Relaxed crystal structures

Tl2MgMnO6 (R-3), relaxed in r2SCAN:
{"group": "R-3", "cell": {"a": 5.386, "c": 13.335}, "sites": [["Tl", "6c", 0, 0, 0.2561], ["Mg", "3a", 0, 0, 0], ["Mn", "3b", 0, 0, 0.5], ["O", "18f", 0.0214, 0.409, 0.2485]]}

MnVReO7 (R3), relaxed in r2SCAN:
{"group": "R3", "cell": {"a": 5.448, "c": 21.556}, "sites": [["Mn", "3a", 0, 0, 0], ["V", "3a", 0, 0, 0.4006], ["Re", "3a", 0, 0, 0.5718], ["O", "3a", 0, 0, 0.4899], ["O", "9b", 0.2849, 0.3553, 0.0428], ["O", "9b", 0.7359, 0.6604, 0.9312]]}

MnW2O7 (R-3), relaxed in r2SCAN:
{"group": "R-3", "cell": {"a": 5.552, "c": 22.24}, "sites": [["Mn", "3a", 0, 0, 0], ["W", "6c", 0, 0, 0.4154], ["O", "3b", 0, 0, 0.5], ["O", "18f", 0.2689, 0.343, 0.0554]]}

MnMo2O7 (P312), relaxed in r2SCAN:
{"group": "P312", "cell": {"a": 5.292, "c": 7.632}, "sites": [["Mn", "1a", 0, 0, 0], ["Mo", "2h", "1/3", "2/3", 0.2534], ["O", "1d", "1/3", "2/3", 0.5], ["O", "6l", 0.0516, 0.3393, 0.8278]]}

MnMo2O7 (P-6m2), relaxed in r2SCAN:
{"group": "P-6m2", "cell": {"a": 5.661, "c": 7.741}, "sites": [["Mn", "1a", 0, 0, 0], ["Mo", "2h", "1/3", "2/3", 0.2569], ["O", "1d", "1/3", "2/3", 0.5], ["O", "6n", 0.1675, 0.335, 0.1788]]}

MnV2O6 (C222), relaxed in r2SCAN:
{"group": "C222", "cell": {"a": 5.546, "b": 9.893, "c": 6.345}, "sites": [["Mn", "2a", 0, 0, 0], ["V", "4k", 0.25, 0.25, 0.6612], ["O", "8l", 0.1843, 0.1181, 0.8121], ["O", "4h", 0, 0.2913, 0.5]]}

Mn2V2O7 (C2/m), relaxed in r2SCAN:
{"group": "C2/m", "cell": {"a": 9.147, "b": 7.873, "c": 8.413, "beta": 125.76}, "sites": [["Mn", "4g", 0, 0.1902, 0], ["V", "4i", 0.1561, 0, 0.758], ["O", "4i", 0.0406, 0, 0.8653], ["O", "8j", 0.2843, 0.1747, 0.8309], ["O", "2c", 0, 0, 0.5]]}
